Relaxed structures from a DFT study of interstitial Cl in Ta2O5 (C2/c)

They can include metastable forms and reference structures, such as a clean host or a free molecule. Learned potentials proposed many of the starting structures, and made any amorphous part.

A periodic cell (ClO50Ta20, charge +5), relaxed in HSE06:
71
Lattice="6.4114 -7.3006 0.0282 -7.7548 -2.4335 5.341 -5.068 -7.3006 -5.3974" pbc="T T T"
Ta -0.82 -13.544 -4.043
Ta -3.506 -10.854 -4.037
O -5.38 -6.845 -4.041
Ta -3.547 -6.522 -3.751
O -1.719 -10.076 -3.38
O -1.796 -14.972 -3.332
O 1.82 -11.846 -3.159
O -4.206 -9.366 -2.93
O -0.797 -12.463 -2.559
O -7.174 -10.005 -2.599
O -0.875 -7.5 -2.603
O -3.259 -11.757 -2.091
O 3.141 -9.411 -2.015
O -3.367 -6.937 -1.939
Ta -7.857 -8.554 -1.454
Ta -4.158 -13.207 -1.369
O -6.063 -12.761 -1.354
Ta -1.369 -10.934 -1.421
O -6.091 -7.856 -1.359
Ta -1.364 -6.004 -1.432
O 0.4 -10.255 -1.33
O 0.388 -5.343 -1.325
Ta -4.352 -8.645 -1.225
Ta 2.188 -6.015 -1.213
Ta 2.182 -10.793 -1.003
O -2.621 -14.314 -0.707
O -8.81 -11.855 -0.746
O -2.453 -9.412 -0.696
O 4.06 -6.874 -0.655
O -2.43 -4.463 -0.712
O -4.934 -5.176 -0.271
O 1.494 -2.728 -0.252
O -4.993 -10.112 -0.204
O 1.534 -7.499 -0.088
O -5.244 -14.807 0.023
O -1.528 -11.956 0.089
O -7.879 -9.485 0.113
O -1.449 -6.986 0.117
O -1.416 -2.083 0.116
O -7.536 -14.186 0.351
O -10.37 -10.153 0.549
O -4.029 -12.537 0.645
O -3.979 -7.684 0.635
O -3.969 -2.736 0.649
O 2.653 -5.133 0.659
Cl -6.139 -13.803 0.772
Ta -8.456 -10.97 1.225
Ta -2.106 -8.476 1.187
O -6.834 -6.831 1.219
Ta -8.627 -6.107 1.218
Ta -1.916 -3.569 1.188
O -0.352 -9.232 1.276
Ta -5.089 -6.17 1.27
O -0.217 -4.322 1.356
O -6.711 -11.607 1.452
Ta -4.913 -10.858 1.504
Ta 1.345 -8.457 1.475
O -3.024 -5.164 1.895
O -3.112 -10.069 1.993
O -9.729 -7.658 1.978
O -5.57 -4.635 2.386
O -5.599 -9.39 2.537
O 0.736 -7.002 2.559
O -2.114 -7.591 2.814
O -8.551 -5.14 2.761
O -4.571 -6.908 3.29
O -4.625 -2.104 3.294
Ta -2.803 -5.929 3.572
Ta -2.689 -10.865 3.88
O -0.928 -10.255 3.968
Ta -5.573 -3.702 3.953

A periodic cell (ClO50Ta20, charge +4, net moment 1 μB), relaxed in HSE06:
71
Lattice="6.4114 -7.3006 0.0282 -7.7548 -2.4335 5.341 -5.068 -7.3006 -5.3974" pbc="T T T"
Cl -4.928 -8.941 -4.673
Ta -0.747 -13.372 -4.066
O -5.396 -6.733 -3.913
Ta -3.594 -6.029 -3.838
Ta -3.564 -11.282 -3.649
O -1.75 -14.923 -3.344
O -1.853 -10.118 -3.336
O 2.145 -11.828 -2.778
O -4.253 -9.55 -2.732
O -7.179 -9.974 -2.6
O -0.801 -7.558 -2.554
O -0.816 -12.381 -2.528
O 3.186 -9.341 -2.007
O -3.27 -6.937 -1.987
O -3.305 -11.869 -1.9
Ta -1.369 -6 -1.469
Ta -1.333 -10.866 -1.376
Ta -7.795 -8.482 -1.431
O 0.391 -5.357 -1.375
O -6.094 -12.71 -1.323
O 0.409 -10.19 -1.27
O -6.027 -7.8 -1.33
Ta 2.155 -6.095 -1.311
Ta -4.359 -13.508 -1.179
Ta 2.191 -10.904 -1.186
Ta -4.255 -8.443 -1.134
O -2.459 -14.279 -0.66
O -9.036 -11.881 -0.698
O -2.405 -9.34 -0.669
O 4.006 -6.961 -0.661
O -2.366 -4.439 -0.654
O -4.996 -14.97 -0.154
O -4.964 -10.003 -0.15
O 1.484 -7.556 -0.177
O -4.881 -5.081 -0.095
O -7.947 -9.524 0.066
O 1.149 -2.618 0.061
O -7.871 -14.334 0.156
O -1.433 -11.864 0.158
O -1.399 -6.919 0.154
O -1.233 -2.044 0.211
O -3.985 -12.538 0.675
O -10.467 -10.111 0.659
O -3.932 -7.615 0.671
O 2.449 -5.222 0.674
O -3.796 -2.708 0.669
Ta -8.631 -10.969 1.243
Ta -1.981 -8.397 1.195
Ta -8.523 -6.044 1.203
O -6.843 -11.688 1.269
Ta -5.096 -11.029 1.348
O -6.761 -6.803 1.282
Ta -2.185 -3.793 1.347
O -0.263 -9.175 1.352
Ta 1.508 -8.44 1.406
Ta -5.028 -6.108 1.429
O -0.32 -4.332 1.406
O -3.072 -10.017 1.894
O -9.537 -7.627 1.989
O -3.129 -5.228 2.069
O -5.595 -9.505 2.49
O 0.822 -6.978 2.539
O -5.637 -4.608 2.55
O -2.12 -7.572 2.841
O -8.535 -5.131 2.797
O -4.624 -6.962 3.332
O -4.604 -2.053 3.303
Ta -2.831 -10.75 3.579
O -1.002 -10.295 3.975
Ta -2.791 -6.121 3.98
Ta -5.521 -3.515 3.998

A periodic cell (ClO50Ta20, charge +3), relaxed in HSE06:
71
Lattice="6.4114 -7.3006 0.0282 -7.7548 -2.4335 5.341 -5.068 -7.3006 -5.3974" pbc="T T T"
Ta -0.699 -13.291 -4.139
O -5.395 -6.782 -4.055
Ta -3.63 -6.079 -3.968
Ta -3.695 -10.977 -3.93
O -1.789 -14.899 -3.459
O -1.799 -10.132 -3.324
O 2.12 -11.891 -2.834
O -4.308 -9.486 -2.827
O -7.23 -10.004 -2.594
O -0.861 -7.581 -2.59
O -0.794 -12.451 -2.515
O -3.304 -11.844 -2.015
O 3.142 -9.412 -1.983
O -3.312 -6.963 -2.015
Ta -7.916 -8.353 -1.775
Ta -4.316 -13.42 -1.36
O -6.081 -12.672 -1.395
Ta -1.454 -10.971 -1.375
O -6.132 -7.866 -1.396
Ta -1.461 -6.081 -1.424
O 0.346 -5.411 -1.382
Ta 2.104 -10.931 -1.273
O 0.315 -10.272 -1.342
Ta -4.304 -8.504 -1.278
Ta 2.13 -6.009 -1.125
O -2.493 -14.232 -0.759
O -8.83 -11.743 -0.73
O -2.492 -9.409 -0.687
O -2.469 -4.526 -0.688
O 4 -6.91 -0.618
O -4.959 -14.867 -0.165
O -4.965 -5.14 -0.162
O -4.951 -9.989 -0.097
O 1.432 -7.572 -0.129
O 1.499 -2.689 -0.085
O -1.484 -7.04 0.126
O -1.44 -2.116 0.135
O -7.842 -14.23 0.153
O -1.433 -11.929 0.19
O -7.893 -9.162 0.184
O -10.341 -10.071 0.612
O -3.973 -2.783 0.648
O -4.034 -12.517 0.673
O -4.008 -7.637 0.679
O 2.46 -5.199 0.72
O -6.865 -6.897 1.142
Cl -6.893 -8.495 1.199
Ta -2.17 -8.522 1.25
Ta -8.782 -5.964 1.235
Ta -2.091 -3.57 1.176
O -6.815 -11.492 1.296
Ta -8.689 -11.086 1.265
O -0.409 -9.271 1.298
O -0.364 -4.379 1.306
Ta 1.329 -8.594 1.366
Ta -4.795 -5.974 1.433
Ta -5.007 -10.949 1.462
O -3.113 -10.094 2.008
O -9.549 -7.629 1.963
O -3.136 -5.189 1.974
O 0.744 -7.077 2.498
O -5.723 -4.654 2.53
O -5.496 -9.511 2.69
O -2.156 -7.544 2.81
O -8.55 -5.137 2.817
O -4.628 -2.096 3.313
O -4.639 -6.928 3.369
Ta -2.791 -10.859 3.93
Ta -2.763 -6.044 3.936
O -1.004 -10.242 4.032
Ta -5.655 -3.647 4.086

A periodic cell (ClO50Ta20, charge +2, net moment 1 μB), relaxed in HSE06:
71
Lattice="6.4114 -7.3006 0.0282 -7.7548 -2.4335 5.341 -5.068 -7.3006 -5.3974" pbc="T T T"
Ta -0.727 -13.297 -4.153
O -5.411 -6.779 -4.074
Ta -3.689 -10.982 -3.956
Ta -3.638 -6.09 -3.954
O -1.794 -14.915 -3.449
O -1.81 -10.136 -3.342
O 2.094 -11.9 -2.822
O -4.3 -9.498 -2.827
O -7.213 -9.997 -2.624
O -0.846 -7.575 -2.603
O -0.801 -12.452 -2.531
O -3.302 -11.85 -2.016
O 3.117 -9.391 -1.982
O -3.312 -6.971 -2.019
Ta -7.9 -8.374 -1.757
O -6.109 -7.835 -1.461
O -6.067 -12.681 -1.381
Ta -1.474 -10.969 -1.39
Ta -1.475 -6.083 -1.428
O 0.319 -5.409 -1.367
Ta -4.307 -13.404 -1.309
Ta 2.088 -10.919 -1.275
O 0.3 -10.263 -1.345
Ta -4.304 -8.518 -1.282
Ta 2.113 -6.015 -1.183
O -2.441 -14.278 -0.694
O -8.847 -11.782 -0.71
O -2.491 -9.4 -0.692
O -2.477 -4.525 -0.695
O 3.967 -6.909 -0.638
O -4.95 -14.874 -0.152
O -4.964 -5.128 -0.167
O -4.968 -9.985 -0.107
O 1.43 -7.555 -0.123
O 1.472 -2.683 -0.096
O -7.803 -9.515 0.012
O -7.843 -14.251 0.136
O -1.493 -7.042 0.124
O -1.459 -2.125 0.13
O -1.482 -11.902 0.172
O -10.334 -10.066 0.637
O -3.985 -2.772 0.645
O -3.985 -12.515 0.679
O -4.002 -7.626 0.669
O 2.449 -5.198 0.701
Cl -7.048 -8.448 1.003
Ta -2.114 -3.61 1.181
O -6.786 -11.598 1.337
Ta -8.635 -11.104 1.265
O -0.402 -9.249 1.308
Ta -2.169 -8.524 1.251
Ta -8.67 -6.014 1.269
O -0.369 -4.377 1.301
Ta -4.991 -10.97 1.446
Ta 1.348 -8.57 1.381
Ta -4.847 -5.99 1.422
O -6.754 -6.604 1.478
O -3.137 -10.074 2.01
O -9.59 -7.612 1.993
O -3.122 -5.187 1.996
O 0.77 -7.067 2.542
O -5.617 -4.557 2.545
O -5.566 -9.495 2.63
O -2.142 -7.548 2.809
O -8.589 -5.105 2.822
O -4.625 -2.072 3.322
O -4.616 -6.93 3.378
Ta -2.797 -10.864 3.946
Ta -2.773 -6.043 3.923
O -1.011 -10.231 4.036
Ta -5.645 -3.612 4.11

A periodic cell (ClO50Ta20, charge +1), relaxed in HSE06:
71
Lattice="6.4114 -7.3006 0.0282 -7.7548 -2.4335 5.341 -5.068 -7.3006 -5.3974" pbc="T T T"
Ta -0.762 -13.35 -4.181
O -5.421 -6.802 -4.099
Ta -3.677 -10.994 -3.996
Ta -3.661 -6.116 -3.989
O -1.751 -14.928 -3.375
O -1.8 -10.068 -3.403
O -4.328 -9.479 -2.882
O 2.148 -11.939 -2.82
O -0.797 -12.408 -2.617
O -7.195 -9.992 -2.607
O -0.793 -7.59 -2.558
O -3.279 -11.788 -2.044
O 3.119 -9.409 -2.01
O -3.298 -6.974 -2.039
Ta -1.444 -10.829 -1.609
O 0.369 -10.248 -1.566
Ta -7.843 -8.507 -1.461
O -6.074 -12.685 -1.392
O -6.085 -7.801 -1.373
Ta -1.46 -6.106 -1.421
O 0.309 -5.397 -1.352
Ta -4.282 -13.337 -1.273
Ta 2.124 -10.946 -1.282
Ta -4.311 -8.517 -1.335
Ta 2.098 -6.06 -1.284
O -2.507 -9.37 -0.772
O -2.458 -14.269 -0.687
O -8.856 -11.808 -0.714
O 3.943 -6.962 -0.677
O -2.468 -4.549 -0.704
O -4.948 -14.857 -0.156
O -4.96 -9.995 -0.165
O 1.458 -7.566 -0.146
O -4.982 -5.105 -0.134
O 1.454 -2.693 -0.123
O -1.434 -12.062 -0.026
O -7.857 -14.313 0.073
O -7.844 -9.434 0.123
O -1.458 -7.071 0.127
O -1.477 -2.182 0.098
O -10.364 -10.078 0.625
O -3.978 -2.764 0.644
O -3.931 -12.5 0.658
O -3.955 -7.639 0.663
O 2.443 -5.208 0.666
Cl -0.754 -10.697 0.864
Ta -8.502 -10.928 1.192
Ta -8.586 -6.22 1.241
Ta -2.142 -3.661 1.233
O -6.752 -11.656 1.262
Ta -2.208 -8.503 1.253
O -6.761 -6.77 1.335
O -0.372 -4.372 1.306
Ta -4.983 -10.956 1.391
Ta 1.585 -8.435 1.446
Ta -4.979 -6.1 1.412
O -0.278 -8.989 1.575
O -3.22 -10.035 2.025
O -9.544 -7.7 1.969
O -3.129 -5.208 1.985
O -5.685 -9.483 2.52
O 0.858 -6.953 2.557
O -5.572 -4.642 2.597
O -8.575 -5.125 2.713
O -2.178 -7.553 2.795
O -4.631 -6.971 3.339
O -4.6 -2.087 3.364
Ta -2.811 -10.944 3.919
Ta -2.788 -6.029 3.913
O -1.018 -10.284 3.989
Ta -5.635 -3.613 4.116

A periodic cell (ClO50Ta20, net moment 1 μB), relaxed in HSE06:
71
Lattice="6.4114 -7.3006 0.0282 -7.7548 -2.4335 5.341 -5.068 -7.3006 -5.3974" pbc="T T T"
Ta -0.788 -13.486 -4.086
O -5.389 -6.786 -3.98
Ta -3.625 -10.955 -3.943
Ta -3.593 -6.144 -3.948
O -1.758 -14.994 -3.386
O -1.862 -10.059 -3.305
O -4.333 -9.481 -2.847
O 2.235 -11.99 -2.705
O -7.182 -10.021 -2.577
O -0.824 -7.575 -2.581
O -0.858 -12.533 -2.509
O -3.295 -11.844 -2.008
O 3.155 -9.428 -1.998
O -3.26 -6.994 -2.016
O -6.047 -12.701 -1.492
Ta -1.411 -6.065 -1.454
Ta -1.451 -10.98 -1.43
O 0.348 -10.322 -1.401
Ta -7.859 -8.536 -1.447
Ta -4.29 -13.388 -1.274
Ta -4.297 -8.502 -1.292
O -6.08 -7.843 -1.35
O 0.366 -5.402 -1.349
Ta 2.148 -10.948 -1.209
Ta 2.154 -6.07 -1.215
O -2.444 -14.277 -0.69
O -8.886 -11.84 -0.748
O -2.435 -9.412 -0.701
O -2.425 -4.55 -0.653
O 3.848 -7.173 -0.61
O -4.883 -10.012 -0.175
O -4.941 -14.885 -0.127
O 1.402 -7.553 -0.102
O -4.939 -5.132 -0.11
O 1.465 -2.721 -0.115
O -7.915 -9.488 0.091
O -1.405 -7.062 0.076
O -1.461 -11.904 0.152
O -1.39 -2.224 0.158
O -10.352 -10.11 0.646
O -3.944 -7.648 0.645
O -3.961 -12.524 0.657
O 2.547 -5.181 0.707
O -3.925 -2.781 0.664
Cl -7.254 -13.404 0.919
Ta -8.533 -11.002 1.231
Ta -2.075 -8.532 1.188
Ta -8.524 -6.118 1.211
O -0.315 -9.264 1.325
O -6.75 -6.807 1.298
Ta -2.081 -3.695 1.269
Ta -4.819 -10.887 1.43
Ta 1.437 -8.554 1.427
Ta -4.977 -6.138 1.417
O -0.317 -4.396 1.352
O -6.651 -11.233 1.473
O -3.057 -10.068 2.03
O -9.513 -7.669 1.955
O -3.132 -5.216 2.031
O -5.475 -9.35 2.543
O -5.653 -4.622 2.528
O 0.826 -7.081 2.58
O -2.074 -7.48 2.659
O -8.536 -5.173 2.783
O -4.623 -6.925 3.344
O -4.623 -2.119 3.342
Ta -2.776 -6.071 3.88
Ta -2.766 -11.002 3.969
O -1.006 -10.269 4.061
Ta -5.635 -3.658 4.075
O -2.782 -7.66 4.989

A periodic cell (ClO50Ta20, charge -1), relaxed in HSE06:
71
Lattice="6.4114 -7.3006 0.0282 -7.7548 -2.4335 5.341 -5.068 -7.3006 -5.3974" pbc="T T T"
Ta -0.781 -13.42 -4.11
O -5.395 -6.741 -4.068
Ta -3.651 -10.946 -3.928
Ta -3.565 -6.149 -3.944
O -1.755 -14.945 -3.33
O -1.839 -10.055 -3.307
O -4.329 -9.461 -2.831
O 2.253 -11.983 -2.721
O -7.181 -10 -2.585
O -0.8 -7.56 -2.589
O -0.853 -12.539 -2.464
O -3.314 -11.81 -1.963
O 3.199 -9.45 -2.028
O -3.25 -6.99 -2.032
O -6.101 -12.743 -1.446
Ta -1.432 -10.983 -1.443
O 0.362 -10.298 -1.409
Ta -7.849 -8.51 -1.448
O -6.06 -7.832 -1.356
Ta -1.289 -6.027 -1.449
Ta -4.332 -13.362 -1.278
Ta -4.266 -8.471 -1.283
O 0.473 -5.421 -1.316
Ta 2.162 -10.943 -1.228
Ta 2.367 -6.046 -1.143
O -2.445 -14.264 -0.692
O -8.88 -11.843 -0.74
O -2.42 -9.39 -0.691
O -2.396 -4.557 -0.662
O 3.82 -7.432 -0.448
O -4.938 -5.09 -0.16
O -4.894 -14.889 -0.125
O -4.867 -9.983 -0.147
O 1.404 -7.528 -0.106
O 1.494 -2.732 -0.12
O -7.904 -9.487 0.088
O -1.396 -7.048 0.075
O -1.458 -11.867 0.167
O -1.283 -2.317 0.155
O -10.342 -10.108 0.648
O -3.941 -7.614 0.644
O -3.888 -2.752 0.649
O -3.958 -12.517 0.661
Cl -7.291 -13.609 0.864
O 2.399 -5.235 0.88
Ta -8.505 -11.003 1.226
Ta -2.047 -8.534 1.181
O -6.772 -6.807 1.213
Ta -8.545 -6.104 1.18
O -0.288 -9.224 1.332
Ta -2.091 -3.712 1.285
Ta -4.814 -10.875 1.446
Ta 1.481 -8.505 1.416
Ta -5.024 -6.117 1.372
O -0.33 -4.416 1.408
O -6.636 -11.263 1.458
O -3.004 -10.077 2.037
O -9.488 -7.671 1.965
O -3.142 -5.213 2.042
O -5.67 -4.532 2.457
O -5.365 -9.355 2.614
O 0.812 -7.067 2.588
O -2.088 -7.502 2.693
O -8.501 -5.218 2.788
O -4.788 -6.779 3.214
O -4.607 -2.11 3.355
Ta -2.866 -6.136 3.878
Ta -2.734 -11.067 3.995
O -0.993 -10.273 4.076
Ta -5.621 -3.656 4.053
O -3.494 -7.755 4.756

A periodic cell (ClO50Ta20, charge +5), relaxed in DD-RSH-CAM:
71
Lattice="6.4114 -7.3006 0.0282 -7.7548 -2.4335 5.341 -5.068 -7.3006 -5.3974" pbc="T T T"
Ta -0.823 -13.544 -4.042
Ta -3.497 -10.849 -4.022
O -5.383 -6.825 -4.035
Ta -3.546 -6.523 -3.752
O -1.717 -10.066 -3.376
O -1.797 -14.959 -3.322
O 1.818 -11.845 -3.166
O -4.191 -9.38 -2.909
O -0.803 -12.454 -2.573
O -7.187 -9.99 -2.62
O -0.893 -7.49 -2.626
O -3.257 -11.768 -2.097
O 3.135 -9.423 -2.024
O -3.371 -6.947 -1.952
Ta -7.861 -8.559 -1.468
Ta -4.155 -13.207 -1.365
O -6.061 -12.788 -1.357
Ta -1.375 -10.94 -1.431
O -6.093 -7.893 -1.356
Ta -1.36 -6.009 -1.438
O 0.397 -10.289 -1.328
O 0.39 -5.377 -1.325
Ta -4.351 -8.652 -1.22
Ta 2.192 -6.02 -1.202
Ta 2.182 -10.792 -0.991
O -2.626 -14.322 -0.697
O -8.81 -11.862 -0.745
O -2.453 -9.422 -0.69
O -2.432 -4.47 -0.702
O 4.064 -6.878 -0.646
O -4.975 -10.103 -0.181
O -4.918 -5.165 -0.243
O 1.513 -2.722 -0.229
O 1.551 -7.487 -0.068
O -5.251 -14.788 0.046
O -1.542 -11.964 0.069
O -7.898 -9.491 0.091
O -1.471 -6.997 0.094
O -1.431 -2.091 0.095
O -7.519 -14.183 0.358
O -10.373 -10.15 0.545
O -4.025 -12.532 0.639
O -3.983 -7.677 0.625
O 2.663 -5.125 0.65
O -3.971 -2.725 0.639
Cl -6.143 -13.812 0.781
Ta -8.457 -10.966 1.213
Ta -2.113 -8.476 1.174
O -6.839 -6.801 1.219
Ta -8.632 -6.098 1.206
Ta -1.909 -3.562 1.183
O -0.353 -9.192 1.274
Ta -5.097 -6.172 1.279
O -6.713 -11.572 1.449
O -0.213 -4.287 1.351
Ta -4.913 -10.859 1.513
Ta 1.348 -8.449 1.482
O -3.015 -5.152 1.905
O -3.113 -10.061 2.003
O -9.737 -7.65 1.988
O -5.553 -4.647 2.408
O -5.577 -9.402 2.56
O 0.749 -7.009 2.574
O -8.57 -5.132 2.741
O -2.128 -7.578 2.787
O -4.566 -6.916 3.285
O -4.628 -2.114 3.285
Ta -2.799 -5.927 3.564
Ta -2.692 -10.871 3.873
O -0.928 -10.292 3.96
Ta -5.568 -3.711 3.963

A periodic cell (ClO50Ta20, charge +4, net moment 1 μB), relaxed in DD-RSH-CAM:
71
Lattice="6.4114 -7.3006 0.0282 -7.7548 -2.4335 5.341 -5.068 -7.3006 -5.3974" pbc="T T T"
Cl -4.945 -8.956 -4.622
Ta -0.741 -13.371 -4.08
O -5.395 -6.688 -3.907
Ta -3.589 -6.026 -3.833
Ta -3.559 -11.293 -3.671
O -1.745 -14.914 -3.343
O -1.859 -10.112 -3.333
O 2.169 -11.837 -2.757
O -4.239 -9.575 -2.695
O -0.839 -12.369 -2.554
O -7.188 -9.968 -2.616
O -0.82 -7.553 -2.574
O 3.186 -9.35 -2.019
O -3.277 -6.948 -1.994
O -3.313 -11.874 -1.922
Ta -1.368 -6.008 -1.475
Ta -1.338 -10.867 -1.388
Ta -7.803 -8.493 -1.443
O 0.394 -5.398 -1.378
O -6.097 -12.745 -1.325
O 0.406 -10.228 -1.273
O -6.027 -7.834 -1.334
Ta 2.163 -6.109 -1.308
Ta -4.358 -13.509 -1.18
Ta 2.194 -10.906 -1.179
Ta -4.255 -8.416 -1.086
O -2.461 -14.291 -0.66
O -9.041 -11.889 -0.688
O -2.414 -9.345 -0.66
O 4.006 -6.969 -0.662
O -2.366 -4.447 -0.651
O 1.504 -7.553 -0.161
O -4.98 -14.957 -0.135
O -4.944 -9.989 -0.127
O -4.868 -5.069 -0.074
O -7.958 -9.531 0.047
O -7.892 -14.342 0.131
O -1.456 -11.873 0.131
O -1.42 -6.936 0.132
O 1.151 -2.593 0.102
O -1.225 -2.051 0.204
O -3.985 -12.532 0.661
O -10.455 -10.095 0.658
O -3.936 -7.598 0.675
O 2.45 -5.228 0.662
O -3.791 -2.701 0.659
Ta -8.635 -10.966 1.232
Ta -1.972 -8.401 1.197
Ta -8.528 -6.045 1.187
O -6.843 -11.655 1.266
O -0.255 -9.143 1.346
O -6.759 -6.764 1.278
Ta -2.182 -3.787 1.338
Ta -5.098 -11.031 1.352
Ta 1.52 -8.435 1.415
Ta -5.032 -6.08 1.449
O -0.32 -4.319 1.406
O -3.065 -10.006 1.911
O -9.535 -7.62 1.999
O -3.13 -5.211 2.077
O -5.58 -9.515 2.5
O 0.838 -6.99 2.553
O -5.631 -4.608 2.574
O -2.131 -7.555 2.819
O -8.55 -5.125 2.769
O -4.626 -6.972 3.325
O -4.606 -2.063 3.299
Ta -2.819 -10.76 3.585
O -1 -10.318 3.952
Ta -2.797 -6.121 3.968
Ta -5.531 -3.511 4.019

A periodic cell (ClO50Ta20, charge +3), relaxed in DD-RSH-CAM:
71
Lattice="6.4114 -7.3006 0.0282 -7.7548 -2.4335 5.341 -5.068 -7.3006 -5.3974" pbc="T T T"
Ta -0.705 -13.289 -4.147
O -5.394 -6.747 -4.058
Ta -3.624 -6.074 -3.96
Ta -3.686 -10.972 -3.925
O -1.785 -14.891 -3.442
O -1.795 -10.12 -3.317
O 2.134 -11.903 -2.814
O -4.291 -9.494 -2.811
O -7.244 -9.992 -2.616
O -0.875 -7.57 -2.604
O -0.808 -12.441 -2.536
O -3.305 -11.854 -2.025
O 3.138 -9.419 -1.993
O -3.313 -6.974 -2.022
Ta -7.915 -8.358 -1.773
Ta -4.311 -13.426 -1.355
O -6.083 -12.707 -1.397
Ta -1.458 -10.978 -1.384
O -6.13 -7.895 -1.4
Ta -1.466 -6.088 -1.43
O 0.344 -5.443 -1.375
Ta 2.107 -10.938 -1.266
O 0.315 -10.305 -1.339
Ta -4.299 -8.512 -1.271
Ta 2.132 -6.019 -1.124
O -2.497 -14.237 -0.76
O -8.827 -11.748 -0.721
O -2.49 -9.419 -0.68
O -2.47 -4.535 -0.68
O 3.999 -6.921 -0.611
O -4.943 -14.856 -0.145
O -4.937 -9.979 -0.081
O 1.449 -7.566 -0.108
O -4.955 -5.131 -0.141
O 1.518 -2.677 -0.066
O -7.858 -14.24 0.135
O -1.498 -7.049 0.11
O -1.458 -2.127 0.114
O -1.45 -11.941 0.17
O -7.892 -9.141 0.192
O -10.333 -10.061 0.603
O -3.975 -2.775 0.64
O -4.034 -12.504 0.668
O -4.004 -7.627 0.67
O 2.459 -5.191 0.708
O -6.874 -6.9 1.131
Cl -6.899 -8.485 1.199
Ta -2.174 -8.518 1.242
Ta -8.795 -5.962 1.223
Ta -2.096 -3.569 1.167
O -6.817 -11.456 1.296
Ta -8.693 -11.081 1.264
O -0.408 -9.241 1.299
O -0.361 -4.341 1.307
Ta 1.334 -8.591 1.373
Ta -4.787 -5.974 1.44
Ta -5.007 -10.937 1.47
O -3.116 -10.083 2.017
O -9.551 -7.619 1.972
O -3.139 -5.183 1.981
O 0.757 -7.088 2.514
O -5.704 -4.664 2.548
O -5.491 -9.514 2.699
O -2.17 -7.535 2.79
O -8.564 -5.126 2.792
O -4.624 -2.103 3.31
O -4.641 -6.939 3.362
Ta -2.795 -10.865 3.922
Ta -2.769 -6.051 3.93
O -1.004 -10.277 4.032
Ta -5.649 -3.652 4.094

A periodic cell (ClO50Ta20, charge +2, net moment 1 μB), relaxed in DD-RSH-CAM:
71
Lattice="6.4114 -7.3006 0.0282 -7.7548 -2.4335 5.341 -5.068 -7.3006 -5.3974" pbc="T T T"
Ta -0.728 -13.295 -4.159
O -5.409 -6.745 -4.074
Ta -3.683 -10.979 -3.947
Ta -3.633 -6.083 -3.947
O -1.793 -14.905 -3.437
O -1.807 -10.126 -3.335
O 2.104 -11.911 -2.804
O -4.285 -9.507 -2.808
O -7.232 -9.99 -2.642
O -0.866 -7.571 -2.618
O -0.815 -12.443 -2.55
O -3.302 -11.859 -2.023
O 3.12 -9.406 -1.991
O -3.315 -6.981 -2.026
Ta -7.9 -8.377 -1.755
O -6.108 -7.87 -1.463
O -6.071 -12.715 -1.386
Ta -1.474 -10.975 -1.397
Ta -1.475 -6.089 -1.439
O 0.321 -5.446 -1.367
Ta -4.306 -13.411 -1.306
Ta 2.093 -10.926 -1.269
O 0.303 -10.298 -1.342
Ta -4.303 -8.522 -1.273
Ta 2.118 -6.026 -1.18
O -2.451 -14.279 -0.701
O -8.843 -11.785 -0.705
O -2.491 -9.412 -0.685
O -2.476 -4.535 -0.687
O 3.972 -6.919 -0.626
O -4.936 -14.862 -0.133
O -4.957 -9.975 -0.089
O 1.446 -7.546 -0.103
O -4.947 -5.119 -0.146
O 1.493 -2.674 -0.075
O -7.822 -9.482 0.017
O -7.858 -14.257 0.12
O -1.505 -7.05 0.105
O -1.473 -2.135 0.109
O -1.494 -11.913 0.152
O -10.334 -10.061 0.627
O -3.983 -2.764 0.638
O -3.985 -12.505 0.675
O -3.998 -7.617 0.664
O 2.451 -5.189 0.695
Cl -7.068 -8.432 1.008
Ta -2.173 -8.518 1.242
Ta -2.114 -3.604 1.172
O -6.789 -11.556 1.334
Ta -8.642 -11.097 1.26
O -0.401 -9.217 1.307
Ta -8.683 -6.013 1.256
O -0.366 -4.34 1.301
Ta 1.349 -8.569 1.387
Ta -4.837 -5.99 1.43
Ta -4.994 -10.956 1.455
O -6.758 -6.579 1.471
O -3.134 -10.067 2.015
O -9.598 -7.604 2.001
O -3.124 -5.18 2
O 0.781 -7.078 2.557
O -5.607 -4.577 2.566
O -5.538 -9.511 2.658
O -2.156 -7.539 2.788
O -8.597 -5.098 2.8
O -4.623 -2.082 3.314
O -4.615 -6.939 3.374
Ta -2.799 -10.87 3.934
Ta -2.777 -6.053 3.917
O -1.01 -10.268 4.036
Ta -5.642 -3.618 4.115
